Relaxed structures from a DFT study of these cases:
- a single Ta adatom on Ru(0001)
- a 2-atom Ta cluster on Ru(0001)
- a 3-atom Ta cluster on Ru(0001)
- a 4-atom Ta cluster on Ru(0001)
- a 5-atom Ta cluster on Ru(0001)
- a 6-atom Ta cluster on Ru(0001)

They can include metastable forms and reference structures, such as a clean host or a free molecule. Learned potentials proposed many of the starting structures, and made any amorphous part.

A slab (Ru64Ta), relaxed in r2SCAN+rVV10 with the first 32 atoms held:
65
Lattice="10.7864 0 0 5.3932 9.3413 0 0 0 24.9" pbc="T T F"
Ru 0 0 2
Ru 2.697 0 2
Ru 5.393 0 2
Ru 8.09 0 2
Ru 1.348 2.335 2
Ru 4.045 2.335 2
Ru 6.742 2.335 2
Ru 9.438 2.335 2
Ru 2.697 4.671 2
Ru 5.393 4.671 2
Ru 8.09 4.671 2
Ru 10.786 4.671 2
Ru 4.045 7.006 2
Ru 6.742 7.006 2
Ru 9.438 7.006 2
Ru 12.135 7.006 2
Ru 2.697 1.557 4.127
Ru 5.393 1.557 4.127
Ru 8.09 1.557 4.127
Ru 10.786 1.557 4.127
Ru 4.045 3.892 4.127
Ru 6.742 3.892 4.127
Ru 9.438 3.892 4.127
Ru 12.135 3.892 4.127
Ru 5.393 6.228 4.127
Ru 8.09 6.228 4.127
Ru 10.786 6.228 4.127
Ru 13.483 6.228 4.127
Ru 6.742 8.563 4.127
Ru 9.438 8.563 4.127
Ru 12.135 8.563 4.127
Ru 14.831 8.563 4.127
Ru 2.7 0.002 6.246
Ru 5.396 0 6.245
Ru 8.092 0.002 6.246
Ru 4.046 2.338 6.245
Ru 6.745 2.338 6.245
Ru 9.453 2.333 6.235
Ru 12.125 2.333 6.235
Ru 5.396 4.672 6.245
Ru 8.095 4.684 6.235
Ru 10.789 4.672 6.232
Ru 13.483 4.684 6.235
Ru 9.431 6.999 6.235
Ru 12.146 6.999 6.235
Ru 4.054 7.012 6.262
Ru 6.738 7.012 6.261
Ru 5.396 9.335 6.261
Ru 10.788 1.548 8.326
Ru 2.7 1.56 8.308
Ru 5.395 1.558 8.296
Ru 8.091 1.56 8.308
Ru 4.047 3.893 8.308
Ru 6.744 3.892 8.307
Ru 5.395 6.218 8.307
Ru 8.083 6.234 8.326
Ru 13.494 6.234 8.326
Ru 6.753 8.57 8.307
Ru 9.442 8.564 8.308
Ru 12.136 8.565 8.308
Ru 14.824 8.57 8.307
Ru 9.349 3.841 8.39
Ru 12.228 3.841 8.389
Ru 10.789 6.334 8.39
Ta 10.791 4.673 10.101

A slab (Ru64Ta), relaxed in RPBE with the first 32 atoms held:
65
Lattice="10.9376 0 0 5.4688 9.4723 0 0 0 25.2491" pbc="T T F"
Ru 0 0 2.028
Ru 2.735 0 2.028
Ru 5.469 0 2.028
Ru 8.203 0 2.028
Ru 1.367 2.368 2.028
Ru 4.102 2.368 2.028
Ru 6.837 2.368 2.028
Ru 9.57 2.368 2.028
Ru 2.735 4.737 2.028
Ru 5.469 4.737 2.028
Ru 8.203 4.737 2.028
Ru 10.937 4.737 2.028
Ru 4.102 7.104 2.028
Ru 6.836 7.104 2.028
Ru 9.57 7.104 2.028
Ru 12.305 7.104 2.028
Ru 2.735 1.579 4.185
Ru 5.469 1.579 4.185
Ru 8.203 1.579 4.185
Ru 10.937 1.579 4.185
Ru 4.102 3.947 4.185
Ru 6.836 3.947 4.185
Ru 9.57 3.947 4.185
Ru 12.305 3.947 4.185
Ru 5.469 6.315 4.185
Ru 8.203 6.315 4.185
Ru 10.937 6.315 4.185
Ru 13.672 6.315 4.185
Ru 6.837 8.683 4.185
Ru 9.57 8.683 4.185
Ru 12.305 8.683 4.185
Ru 15.039 8.683 4.185
Ru 2.734 0 6.332
Ru 8.202 0 6.332
Ru 4.099 2.369 6.331
Ru 6.837 2.369 6.331
Ru 9.582 2.364 6.322
Ru 12.292 2.364 6.322
Ru 5.468 4.735 6.332
Ru 8.205 4.748 6.322
Ru 10.937 4.736 6.314
Ru 13.668 4.748 6.321
Ru 4.108 7.108 6.349
Ru 6.828 7.108 6.349
Ru 9.56 7.095 6.322
Ru 12.313 7.095 6.322
Ru 5.468 9.464 6.349
Ru 10.937 9.47 6.331
Ru 2.735 1.581 8.42
Ru 5.468 1.578 8.408
Ru 8.202 1.581 8.42
Ru 10.937 1.566 8.439
Ru 4.1 3.945 8.42
Ru 6.837 3.945 8.42
Ru 5.468 6.302 8.419
Ru 8.191 6.321 8.439
Ru 13.682 6.321 8.439
Ru 6.846 8.689 8.419
Ru 9.572 8.682 8.42
Ru 12.302 8.682 8.42
Ru 15.027 8.689 8.419
Ru 9.48 3.894 8.506
Ru 12.394 3.895 8.507
Ru 10.937 6.419 8.507
Ta 10.937 4.736 10.239

A slab (Ru64Ta), relaxed in PBEsol with the first 32 atoms held:
65
Lattice="10.7644 0 0 5.3822 9.3222 0 0 0 24.8492" pbc="T T F"
Ru 0 0 1.996
Ru 2.692 0 1.996
Ru 5.382 0 1.996
Ru 8.073 0 1.996
Ru 1.345 2.33 1.996
Ru 4.037 2.33 1.996
Ru 6.728 2.33 1.996
Ru 9.419 2.33 1.996
Ru 2.692 4.662 1.996
Ru 5.382 4.662 1.996
Ru 8.073 4.662 1.996
Ru 10.764 4.662 1.996
Ru 4.037 6.992 1.996
Ru 6.728 6.992 1.996
Ru 9.419 6.992 1.996
Ru 12.11 6.992 1.996
Ru 2.692 1.554 4.119
Ru 5.382 1.554 4.119
Ru 8.073 1.554 4.119
Ru 10.764 1.554 4.119
Ru 4.037 3.884 4.119
Ru 6.728 3.884 4.119
Ru 9.419 3.884 4.119
Ru 12.11 3.884 4.119
Ru 5.382 6.215 4.119
Ru 8.073 6.215 4.119
Ru 10.764 6.215 4.119
Ru 13.456 6.215 4.119
Ru 6.728 8.546 4.119
Ru 9.419 8.546 4.119
Ru 12.11 8.546 4.119
Ru 14.801 8.546 4.119
Ru 2.691 0 6.234
Ru 8.071 0 6.234
Ru 4.034 2.331 6.232
Ru 6.729 2.331 6.232
Ru 9.43 2.326 6.224
Ru 12.098 2.326 6.223
Ru 5.381 4.66 6.233
Ru 8.075 4.673 6.223
Ru 10.764 4.661 6.218
Ru 13.453 4.673 6.223
Ru 4.042 6.995 6.249
Ru 6.721 6.995 6.249
Ru 9.409 6.984 6.223
Ru 12.119 6.983 6.223
Ru 5.381 9.315 6.249
Ru 10.764 9.32 6.232
Ru 10.764 1.543 8.313
Ru 2.692 1.554 8.293
Ru 5.381 1.553 8.281
Ru 8.071 1.554 8.293
Ru 4.037 3.882 8.293
Ru 6.726 3.882 8.293
Ru 5.381 6.203 8.292
Ru 8.063 6.22 8.313
Ru 13.464 6.22 8.313
Ru 9.419 8.547 8.293
Ru 12.108 8.547 8.293
Ru 6.737 8.551 8.292
Ru 14.791 8.55 8.292
Ru 9.329 3.833 8.366
Ru 12.198 3.833 8.367
Ru 10.764 6.317 8.367
Ta 10.765 4.662 10.083

A slab (Ru64Ta2), relaxed in r2SCAN+rVV10 with the first 32 atoms held:
66
Lattice="10.7864 0 0 5.3932 9.3413 0 0 0 24.9" pbc="T T F"
Ru 0 0 2
Ru 2.697 0 2
Ru 5.393 0 2
Ru 8.09 0 2
Ru 1.348 2.335 2
Ru 4.045 2.335 2
Ru 6.742 2.335 2
Ru 9.438 2.335 2
Ru 2.697 4.671 2
Ru 5.393 4.671 2
Ru 8.09 4.671 2
Ru 10.786 4.671 2
Ru 4.045 7.006 2
Ru 6.742 7.006 2
Ru 9.438 7.006 2
Ru 12.135 7.006 2
Ru 2.697 1.557 4.127
Ru 5.393 1.557 4.127
Ru 8.09 1.557 4.127
Ru 10.786 1.557 4.127
Ru 4.045 3.892 4.127
Ru 6.742 3.892 4.127
Ru 9.438 3.892 4.127
Ru 12.135 3.892 4.127
Ru 5.393 6.228 4.127
Ru 8.09 6.228 4.127
Ru 10.786 6.228 4.127
Ru 13.483 6.228 4.127
Ru 6.742 8.563 4.127
Ru 9.438 8.563 4.127
Ru 12.135 8.563 4.127
Ru 14.831 8.563 4.127
Ru 2.707 0.006 6.211
Ru 5.387 0.005 6.227
Ru 8.095 0.013 6.225
Ru 4.046 2.328 6.227
Ru 6.74 2.335 6.24
Ru 12.141 2.351 6.247
Ru 2.691 4.657 6.233
Ru 5.407 4.669 6.225
Ru 4.049 7.009 6.236
Ru 6.741 7.01 6.243
Ru 9.454 7.003 6.247
Ru 12.119 7.008 6.233
Ru 5.397 9.339 6.243
Ru 9.438 2.34 6.255
Ru 8.093 4.668 6.255
Ru 10.783 4.669 6.264
Ru 10.775 1.547 8.304
Ru 8.095 1.563 8.319
Ru 6.749 3.893 8.319
Ru 9.434 3.89 8.301
Ru 12.129 3.899 8.331
Ru 5.393 6.236 8.301
Ru 8.076 6.223 8.304
Ru 10.789 6.219 8.331
Ru 13.472 6.222 8.294
Ru 6.737 8.561 8.314
Ru 14.838 8.559 8.301
Ru 2.598 1.512 8.406
Ru 4.054 4.008 8.377
Ru 9.35 8.501 8.406
Ru 12.239 8.513 8.377
Ru 5.438 1.583 8.489
Ta 3.875 2.495 10.158
Ta 10.839 9.116 10.158

A slab (Ru64Ta2), relaxed in RPBE with the first 32 atoms held:
66
Lattice="10.9376 0 0 5.4688 9.4723 0 0 0 25.2491" pbc="T T F"
Ru 0 0 2.028
Ru 2.735 0 2.028
Ru 5.469 0 2.028
Ru 8.203 0 2.028
Ru 1.367 2.368 2.028
Ru 4.102 2.368 2.028
Ru 6.837 2.368 2.028
Ru 9.57 2.368 2.028
Ru 2.735 4.737 2.028
Ru 5.469 4.737 2.028
Ru 8.203 4.737 2.028
Ru 10.937 4.737 2.028
Ru 4.102 7.104 2.028
Ru 6.836 7.104 2.028
Ru 9.57 7.104 2.028
Ru 12.305 7.104 2.028
Ru 2.735 1.579 4.185
Ru 5.469 1.579 4.185
Ru 8.203 1.579 4.185
Ru 10.937 1.579 4.185
Ru 4.102 3.947 4.185
Ru 6.836 3.947 4.185
Ru 9.57 3.947 4.185
Ru 12.305 3.947 4.185
Ru 5.469 6.315 4.185
Ru 8.203 6.315 4.185
Ru 10.937 6.315 4.185
Ru 13.672 6.315 4.185
Ru 6.837 8.683 4.185
Ru 9.57 8.683 4.185
Ru 12.305 8.683 4.185
Ru 15.039 8.683 4.185
Ru 2.743 0.005 6.298
Ru 5.461 0.004 6.311
Ru 8.207 0.013 6.311
Ru 4.101 2.359 6.311
Ru 6.832 2.366 6.327
Ru 9.567 2.372 6.343
Ru 12.308 2.383 6.333
Ru 2.726 4.721 6.32
Ru 5.482 4.733 6.31
Ru 8.204 4.731 6.343
Ru 4.103 7.105 6.322
Ru 6.833 7.107 6.329
Ru 9.584 7.099 6.333
Ru 12.287 7.105 6.32
Ru 5.47 9.468 6.329
Ru 10.932 4.733 6.353
Ru 8.207 1.585 8.432
Ru 10.925 1.566 8.415
Ru 6.843 3.948 8.431
Ru 9.563 3.943 8.414
Ru 12.296 3.953 8.445
Ru 5.466 6.323 8.412
Ru 8.186 6.31 8.415
Ru 10.939 6.304 8.445
Ru 13.66 6.308 8.408
Ru 6.83 8.68 8.427
Ru 15.044 8.677 8.412
Ru 2.633 1.534 8.524
Ru 4.109 4.061 8.496
Ru 9.481 8.617 8.524
Ru 12.407 8.632 8.496
Ru 5.511 1.603 8.611
Ta 3.926 2.527 10.298
Ta 10.987 9.242 10.298

A slab (Ru64Ta2), relaxed in PBEsol with the first 32 atoms held:
66
Lattice="10.7644 0 0 5.3822 9.3222 0 0 0 24.8492" pbc="T T F"
Ru 0 0 1.996
Ru 2.692 0 1.996
Ru 5.382 0 1.996
Ru 8.073 0 1.996
Ru 1.345 2.33 1.996
Ru 4.037 2.33 1.996
Ru 6.728 2.33 1.996
Ru 9.419 2.33 1.996
Ru 2.692 4.662 1.996
Ru 5.382 4.662 1.996
Ru 8.073 4.662 1.996
Ru 10.764 4.662 1.996
Ru 4.037 6.992 1.996
Ru 6.728 6.992 1.996
Ru 9.419 6.992 1.996
Ru 12.11 6.992 1.996
Ru 2.692 1.554 4.119
Ru 5.382 1.554 4.119
Ru 8.073 1.554 4.119
Ru 10.764 1.554 4.119
Ru 4.037 3.884 4.119
Ru 6.728 3.884 4.119
Ru 9.419 3.884 4.119
Ru 12.11 3.884 4.119
Ru 5.382 6.215 4.119
Ru 8.073 6.215 4.119
Ru 10.764 6.215 4.119
Ru 13.456 6.215 4.119
Ru 6.728 8.546 4.119
Ru 9.419 8.546 4.119
Ru 12.11 8.546 4.119
Ru 14.801 8.546 4.119
Ru 2.698 0.004 6.201
Ru 5.374 0.004 6.215
Ru 8.077 0.012 6.213
Ru 4.036 2.322 6.215
Ru 6.725 2.329 6.228
Ru 9.416 2.333 6.244
Ru 12.112 2.344 6.234
Ru 2.683 4.648 6.222
Ru 5.395 4.659 6.213
Ru 8.074 4.657 6.244
Ru 4.038 6.992 6.224
Ru 6.725 6.995 6.231
Ru 9.432 6.987 6.234
Ru 12.094 6.991 6.222
Ru 5.383 9.319 6.23
Ru 10.761 4.659 6.254
Ru 10.751 1.543 8.289
Ru 8.077 1.559 8.306
Ru 6.734 3.885 8.306
Ru 9.412 3.881 8.287
Ru 12.102 3.889 8.318
Ru 5.381 6.223 8.286
Ru 8.057 6.209 8.289
Ru 10.765 6.206 8.319
Ru 13.444 6.208 8.284
Ru 6.719 8.54 8.299
Ru 14.807 8.54 8.286
Ru 2.594 1.508 8.384
Ru 4.045 3.994 8.354
Ru 9.331 8.484 8.384
Ru 12.209 8.498 8.355
Ru 5.424 1.578 8.459
Ta 3.87 2.485 10.142
Ta 10.814 9.102 10.142

A slab (Ru64Ta3), relaxed in r2SCAN+rVV10 with the first 32 atoms held:
67
Lattice="10.7864 0 0 5.3932 9.3413 0 0 0 24.9" pbc="T T F"
Ru 0 0 2
Ru 2.697 0 2
Ru 5.393 0 2
Ru 8.09 0 2
Ru 1.348 2.335 2
Ru 4.045 2.335 2
Ru 6.742 2.335 2
Ru 9.438 2.335 2
Ru 2.697 4.671 2
Ru 5.393 4.671 2
Ru 8.09 4.671 2
Ru 10.786 4.671 2
Ru 4.045 7.006 2
Ru 6.742 7.006 2
Ru 9.438 7.006 2
Ru 12.135 7.006 2
Ru 2.697 1.557 4.127
Ru 5.393 1.557 4.127
Ru 8.09 1.557 4.127
Ru 10.786 1.557 4.127
Ru 4.045 3.892 4.127
Ru 6.742 3.892 4.127
Ru 9.438 3.892 4.127
Ru 12.135 3.892 4.127
Ru 5.393 6.228 4.127
Ru 8.09 6.228 4.127
Ru 10.786 6.228 4.127
Ru 13.483 6.228 4.127
Ru 6.742 8.563 4.127
Ru 9.438 8.563 4.127
Ru 12.135 8.563 4.127
Ru 14.831 8.563 4.127
Ru 0.015 0.009 6.222
Ru 2.684 0.009 6.223
Ru 5.392 0.012 6.229
Ru 8.093 0.012 6.229
Ru 1.35 2.32 6.223
Ru 4.046 2.336 6.238
Ru 9.44 2.336 6.238
Ru 2.707 4.664 6.229
Ru 10.779 4.663 6.229
Ru 4.057 7.003 6.229
Ru 6.742 7.008 6.238
Ru 9.428 7.004 6.23
Ru 12.136 7.007 6.227
Ru 6.743 2.338 6.259
Ru 5.396 4.671 6.259
Ru 8.09 4.671 6.259
Ru 5.41 1.559 8.318
Ru 8.074 1.56 8.319
Ru 4.055 3.906 8.318
Ru 6.743 3.893 8.293
Ru 9.43 3.906 8.319
Ru 5.388 6.213 8.319
Ru 8.097 6.214 8.319
Ru 10.781 6.225 8.292
Ru 13.489 6.224 8.293
Ru 12.135 8.57 8.293
Ru 12.136 3.998 8.367
Ru 9.53 8.512 8.367
Ru 14.74 8.51 8.367
Ru 2.768 1.599 8.507
Ru 10.717 1.597 8.507
Ru 6.741 8.483 8.507
Ta 12.136 2.565 10.24
Ta 8.289 9.227 10.24
Ta 15.98 9.227 10.241

A slab (Ru64Ta3), relaxed in RPBE with the first 32 atoms held:
67
Lattice="10.9376 0 0 5.4688 9.4723 0 0 0 25.2491" pbc="T T F"
Ru 0 0 2.028
Ru 2.735 0 2.028
Ru 5.469 0 2.028
Ru 8.203 0 2.028
Ru 1.367 2.368 2.028
Ru 4.102 2.368 2.028
Ru 6.837 2.368 2.028
Ru 9.57 2.368 2.028
Ru 2.735 4.737 2.028
Ru 5.469 4.737 2.028
Ru 8.203 4.737 2.028
Ru 10.937 4.737 2.028
Ru 4.102 7.104 2.028
Ru 6.836 7.104 2.028
Ru 9.57 7.104 2.028
Ru 12.305 7.104 2.028
Ru 2.735 1.579 4.185
Ru 5.469 1.579 4.185
Ru 8.203 1.579 4.185
Ru 10.937 1.579 4.185
Ru 4.102 3.947 4.185
Ru 6.836 3.947 4.185
Ru 9.57 3.947 4.185
Ru 12.305 3.947 4.185
Ru 5.469 6.315 4.185
Ru 8.203 6.315 4.185
Ru 10.937 6.315 4.185
Ru 13.672 6.315 4.185
Ru 6.837 8.683 4.185
Ru 9.57 8.683 4.185
Ru 12.305 8.683 4.185
Ru 15.039 8.683 4.185
Ru 0.013 0.008 6.307
Ru 2.721 0.008 6.307
Ru 5.466 0.011 6.316
Ru 8.205 0.012 6.316
Ru 1.367 2.352 6.307
Ru 4.101 2.368 6.323
Ru 6.836 2.37 6.348
Ru 9.57 2.368 6.323
Ru 2.743 4.728 6.316
Ru 5.47 4.735 6.347
Ru 8.201 4.735 6.347
Ru 10.928 4.728 6.316
Ru 4.112 7.1 6.316
Ru 6.836 7.104 6.323
Ru 9.559 7.1 6.316
Ru 12.304 7.104 6.312
Ru 5.486 1.579 8.431
Ru 8.186 1.58 8.431
Ru 6.836 3.947 8.406
Ru 4.11 3.961 8.431
Ru 9.56 3.961 8.431
Ru 5.461 6.3 8.431
Ru 8.211 6.299 8.431
Ru 10.933 6.312 8.404
Ru 13.676 6.312 8.404
Ru 12.304 8.688 8.404
Ru 12.304 4.052 8.489
Ru 9.661 8.63 8.489
Ru 14.948 8.63 8.49
Ru 2.808 1.621 8.628
Ru 10.864 1.622 8.628
Ru 6.836 8.598 8.628
Ta 12.305 2.594 10.38
Ta 8.398 9.359 10.38
Ta 16.211 9.36 10.38

A slab (Ru64Ta3), relaxed in PBEsol with the first 32 atoms held:
67
Lattice="10.7644 0 0 5.3822 9.3222 0 0 0 24.8492" pbc="T T F"
Ru 0 0 1.996
Ru 2.692 0 1.996
Ru 5.382 0 1.996
Ru 8.073 0 1.996
Ru 1.345 2.33 1.996
Ru 4.037 2.33 1.996
Ru 6.728 2.33 1.996
Ru 9.419 2.33 1.996
Ru 2.692 4.662 1.996
Ru 5.382 4.662 1.996
Ru 8.073 4.662 1.996
Ru 10.764 4.662 1.996
Ru 4.037 6.992 1.996
Ru 6.728 6.992 1.996
Ru 9.419 6.992 1.996
Ru 12.11 6.992 1.996
Ru 2.692 1.554 4.119
Ru 5.382 1.554 4.119
Ru 8.073 1.554 4.119
Ru 10.764 1.554 4.119
Ru 4.037 3.884 4.119
Ru 6.728 3.884 4.119
Ru 9.419 3.884 4.119
Ru 12.11 3.884 4.119
Ru 5.382 6.215 4.119
Ru 8.073 6.215 4.119
Ru 10.764 6.215 4.119
Ru 13.456 6.215 4.119
Ru 6.728 8.546 4.119
Ru 9.419 8.546 4.119
Ru 12.11 8.546 4.119
Ru 14.801 8.546 4.119
Ru 0.013 0.008 6.211
Ru 2.678 0.008 6.211
Ru 5.381 0.011 6.219
Ru 8.075 0.011 6.219
Ru 1.345 2.315 6.211
Ru 4.038 2.332 6.223
Ru 6.728 2.331 6.249
Ru 9.417 2.332 6.223
Ru 2.7 4.655 6.219
Ru 5.383 4.661 6.249
Ru 8.073 4.661 6.249
Ru 10.756 4.655 6.219
Ru 4.046 6.988 6.219
Ru 6.728 6.99 6.223
Ru 9.409 6.987 6.219
Ru 12.11 6.992 6.215
Ru 5.397 1.555 8.306
Ru 8.059 1.555 8.306
Ru 4.045 3.896 8.306
Ru 6.728 3.884 8.28
Ru 9.41 3.896 8.306
Ru 5.376 6.202 8.306
Ru 8.079 6.201 8.306
Ru 10.759 6.212 8.281
Ru 13.46 6.212 8.281
Ru 12.11 8.551 8.281
Ru 12.11 3.981 8.35
Ru 9.503 8.497 8.35
Ru 14.717 8.497 8.351
Ru 2.76 1.593 8.468
Ru 10.696 1.594 8.468
Ru 6.728 8.466 8.467
Ta 12.11 2.542 10.223
Ta 8.256 9.216 10.223
Ta 15.964 9.217 10.223

A slab (Ru64Ta4), relaxed in r2SCAN+rVV10 with the first 32 atoms held:
68
Lattice="10.7864 0 0 5.3932 9.3413 0 0 0 24.9" pbc="T T F"
Ru 0 0 2
Ru 2.697 0 2
Ru 5.393 0 2
Ru 8.09 0 2
Ru 1.348 2.335 2
Ru 4.045 2.335 2
Ru 6.742 2.335 2
Ru 9.438 2.335 2
Ru 2.697 4.671 2
Ru 5.393 4.671 2
Ru 8.09 4.671 2
Ru 10.786 4.671 2
Ru 4.045 7.006 2
Ru 6.742 7.006 2
Ru 9.438 7.006 2
Ru 12.135 7.006 2
Ru 2.697 1.557 4.127
Ru 5.393 1.557 4.127
Ru 8.09 1.557 4.127
Ru 10.786 1.557 4.127
Ru 4.045 3.892 4.127
Ru 6.742 3.892 4.127
Ru 9.438 3.892 4.127
Ru 12.135 3.892 4.127
Ru 5.393 6.228 4.127
Ru 8.09 6.228 4.127
Ru 10.786 6.228 4.127
Ru 13.483 6.228 4.127
Ru 6.742 8.563 4.127
Ru 9.438 8.563 4.127
Ru 12.135 8.563 4.127
Ru 14.831 8.563 4.127
Ru 2.7 0.018 6.222
Ru 5.391 0.018 6.223
Ru 8.091 0.011 6.21
Ru 10.786 0.011 6.21
Ru 6.747 2.333 6.247
Ru 9.438 2.312 6.242
Ru 12.13 2.333 6.247
Ru 8.079 4.662 6.236
Ru 10.798 4.662 6.237
Ru 4.045 6.975 6.209
Ru 6.742 7.003 6.216
Ru 9.438 7.004 6.238
Ru 12.135 7.003 6.216
Ru 4.045 2.335 6.259
Ru 2.709 4.682 6.26
Ru 5.381 4.682 6.261
Ru 2.711 1.559 8.313
Ru 5.38 1.561 8.314
Ru 4.045 3.872 8.333
Ru 6.738 3.886 8.331
Ru 12.139 3.886 8.331
Ru 8.098 6.209 8.309
Ru 10.778 6.209 8.31
Ru 6.841 8.521 8.338
Ru 12.036 8.519 8.339
Ru 9.439 8.569 8.287
Ru 9.438 3.975 8.369
Ru 14.831 8.513 8.357
Ru 8.018 1.552 8.515
Ru 10.86 1.553 8.517
Ru 5.49 6.202 8.476
Ru 13.387 6.203 8.472
Ta 9.437 2.473 10.23
Ta 4.042 6.399 10.323
Ta 5.485 9.011 10.267
Ta 13.394 9.007 10.268

A slab (Ru64Ta4, net moment 0.7 μB), relaxed in r2SCAN+rVV10 with the first 32 atoms held:
68
Lattice="10.7864 0 0 5.3932 9.3413 0 0 0 24.9" pbc="T T F"
Ru 0 0 2
Ru 2.697 0 2
Ru 5.393 0 2
Ru 8.09 0 2
Ru 1.348 2.335 2
Ru 4.045 2.335 2
Ru 6.742 2.335 2
Ru 9.438 2.335 2
Ru 2.697 4.671 2
Ru 5.393 4.671 2
Ru 8.09 4.671 2
Ru 10.786 4.671 2
Ru 4.045 7.006 2
Ru 6.742 7.006 2
Ru 9.438 7.006 2
Ru 12.135 7.006 2
Ru 2.697 1.557 4.127
Ru 5.393 1.557 4.127
Ru 8.09 1.557 4.127
Ru 10.786 1.557 4.127
Ru 4.045 3.892 4.127
Ru 6.742 3.892 4.127
Ru 9.438 3.892 4.127
Ru 12.135 3.892 4.127
Ru 5.393 6.228 4.127
Ru 8.09 6.228 4.127
Ru 10.786 6.228 4.127
Ru 13.483 6.228 4.127
Ru 6.742 8.563 4.127
Ru 9.438 8.563 4.127
Ru 12.135 8.563 4.127
Ru 14.831 8.563 4.127
Ru 2.701 0.012 6.235
Ru 5.405 0.007 6.222
Ru 8.078 0.007 6.222
Ru 10.782 0.012 6.234
Ru 4.038 2.339 6.243
Ru 6.741 2.322 6.222
Ru 9.445 2.339 6.243
Ru 5.385 4.661 6.234
Ru 8.098 4.661 6.234
Ru 6.742 7.006 6.242
Ru 9.451 7.004 6.235
Ru 12.135 6.998 6.243
Ru 14.819 7.004 6.235
Ru 12.135 2.338 6.26
Ru 10.789 4.669 6.26
Ru 13.481 4.669 6.26
Ru 2.692 1.547 8.322
Ru 10.791 1.547 8.322
Ru 4.052 3.901 8.322
Ru 9.431 3.901 8.322
Ru 12.135 3.892 8.303
Ru 6.741 3.972 8.32
Ru 5.383 6.222 8.295
Ru 8.1 6.222 8.296
Ru 10.775 6.229 8.322
Ru 13.494 6.229 8.322
Ru 9.37 8.523 8.321
Ru 14.9 8.523 8.321
Ru 6.741 8.574 8.296
Ru 5.339 1.588 8.466
Ru 8.144 1.588 8.465
Ru 12.135 8.5 8.465
Ta 6.742 2.49 10.358
Ta 10.653 9.264 10.358
Ta 13.617 9.265 10.358
Ta 6.741 0.779 12.255

A slab (Ru64Ta4), relaxed in RPBE with the first 32 atoms held:
68
Lattice="10.9376 0 0 5.4688 9.4723 0 0 0 25.2491" pbc="T T F"
Ru 0 0 2.028
Ru 2.735 0 2.028
Ru 5.469 0 2.028
Ru 8.203 0 2.028
Ru 1.367 2.368 2.028
Ru 4.102 2.368 2.028
Ru 6.837 2.368 2.028
Ru 9.57 2.368 2.028
Ru 2.735 4.737 2.028
Ru 5.469 4.737 2.028
Ru 8.203 4.737 2.028
Ru 10.937 4.737 2.028
Ru 4.102 7.104 2.028
Ru 6.836 7.104 2.028
Ru 9.57 7.104 2.028
Ru 12.305 7.104 2.028
Ru 2.735 1.579 4.185
Ru 5.469 1.579 4.185
Ru 8.203 1.579 4.185
Ru 10.937 1.579 4.185
Ru 4.102 3.947 4.185
Ru 6.836 3.947 4.185
Ru 9.57 3.947 4.185
Ru 12.305 3.947 4.185
Ru 5.469 6.315 4.185
Ru 8.203 6.315 4.185
Ru 10.937 6.315 4.185
Ru 13.672 6.315 4.185
Ru 6.837 8.683 4.185
Ru 9.57 8.683 4.185
Ru 12.305 8.683 4.185
Ru 15.039 8.683 4.185
Ru 2.737 0.018 6.308
Ru 5.466 0.017 6.308
Ru 8.204 0.011 6.295
Ru 10.937 0.01 6.295
Ru 9.57 2.344 6.326
Ru 4.101 2.368 6.347
Ru 6.841 2.365 6.332
Ru 12.3 2.365 6.332
Ru 2.747 4.748 6.348
Ru 5.457 4.748 6.347
Ru 8.192 4.727 6.323
Ru 10.949 4.726 6.322
Ru 4.101 7.073 6.291
Ru 6.837 7.101 6.303
Ru 9.57 7.101 6.322
Ru 12.304 7.101 6.303
Ru 2.749 1.581 8.425
Ru 5.454 1.581 8.425
Ru 4.102 3.926 8.447
Ru 6.832 3.941 8.443
Ru 12.308 3.941 8.443
Ru 8.213 6.295 8.42
Ru 10.928 6.295 8.419
Ru 9.57 8.685 8.396
Ru 9.57 4.028 8.493
Ru 6.934 8.641 8.461
Ru 12.206 8.641 8.46
Ru 15.04 8.631 8.475
Ru 8.127 1.574 8.637
Ru 11.013 1.575 8.637
Ru 5.565 6.289 8.592
Ru 13.575 6.289 8.594
Ta 9.569 2.497 10.372
Ta 5.556 9.143 10.408
Ta 13.587 9.139 10.407
Ta 4.104 6.503 10.465

A slab (Ru64Ta4), relaxed in PBEsol with the first 32 atoms held:
68
Lattice="10.7644 0 0 5.3822 9.3222 0 0 0 24.8492" pbc="T T F"
Ru 0 0 1.996
Ru 2.692 0 1.996
Ru 5.382 0 1.996
Ru 8.073 0 1.996
Ru 1.345 2.33 1.996
Ru 4.037 2.33 1.996
Ru 6.728 2.33 1.996
Ru 9.419 2.33 1.996
Ru 2.692 4.662 1.996
Ru 5.382 4.662 1.996
Ru 8.073 4.662 1.996
Ru 10.764 4.662 1.996
Ru 4.037 6.992 1.996
Ru 6.728 6.992 1.996
Ru 9.419 6.992 1.996
Ru 12.11 6.992 1.996
Ru 2.692 1.554 4.119
Ru 5.382 1.554 4.119
Ru 8.073 1.554 4.119
Ru 10.764 1.554 4.119
Ru 4.037 3.884 4.119
Ru 6.728 3.884 4.119
Ru 9.419 3.884 4.119
Ru 12.11 3.884 4.119
Ru 5.382 6.215 4.119
Ru 8.073 6.215 4.119
Ru 10.764 6.215 4.119
Ru 13.456 6.215 4.119
Ru 6.728 8.546 4.119
Ru 9.419 8.546 4.119
Ru 12.11 8.546 4.119
Ru 14.801 8.546 4.119
Ru 2.694 0.016 6.212
Ru 5.379 0.016 6.212
Ru 8.075 0.01 6.2
Ru 10.762 0.01 6.2
Ru 4.037 2.33 6.249
Ru 6.732 2.329 6.234
Ru 9.419 2.308 6.231
Ru 12.105 2.329 6.234
Ru 2.701 4.67 6.247
Ru 5.372 4.67 6.248
Ru 8.062 4.653 6.224
Ru 10.776 4.653 6.224
Ru 4.037 6.964 6.198
Ru 6.728 6.99 6.207
Ru 9.419 6.989 6.224
Ru 12.109 6.99 6.207
Ru 2.705 1.556 8.299
Ru 5.368 1.556 8.299
Ru 4.037 3.866 8.319
Ru 6.724 3.877 8.318
Ru 12.114 3.877 8.318
Ru 8.082 6.199 8.294
Ru 10.756 6.199 8.294
Ru 6.822 8.508 8.329
Ru 9.419 8.548 8.274
Ru 12.016 8.508 8.329
Ru 14.801 8.497 8.339
Ru 9.419 3.969 8.352
Ru 5.475 6.19 8.443
Ru 13.363 6.19 8.442
Ru 8.002 1.552 8.485
Ru 10.835 1.552 8.485
Ta 9.417 2.468 10.212
Ta 4.035 6.426 10.301
Ta 5.468 9.019 10.256
Ta 13.371 9.016 10.257
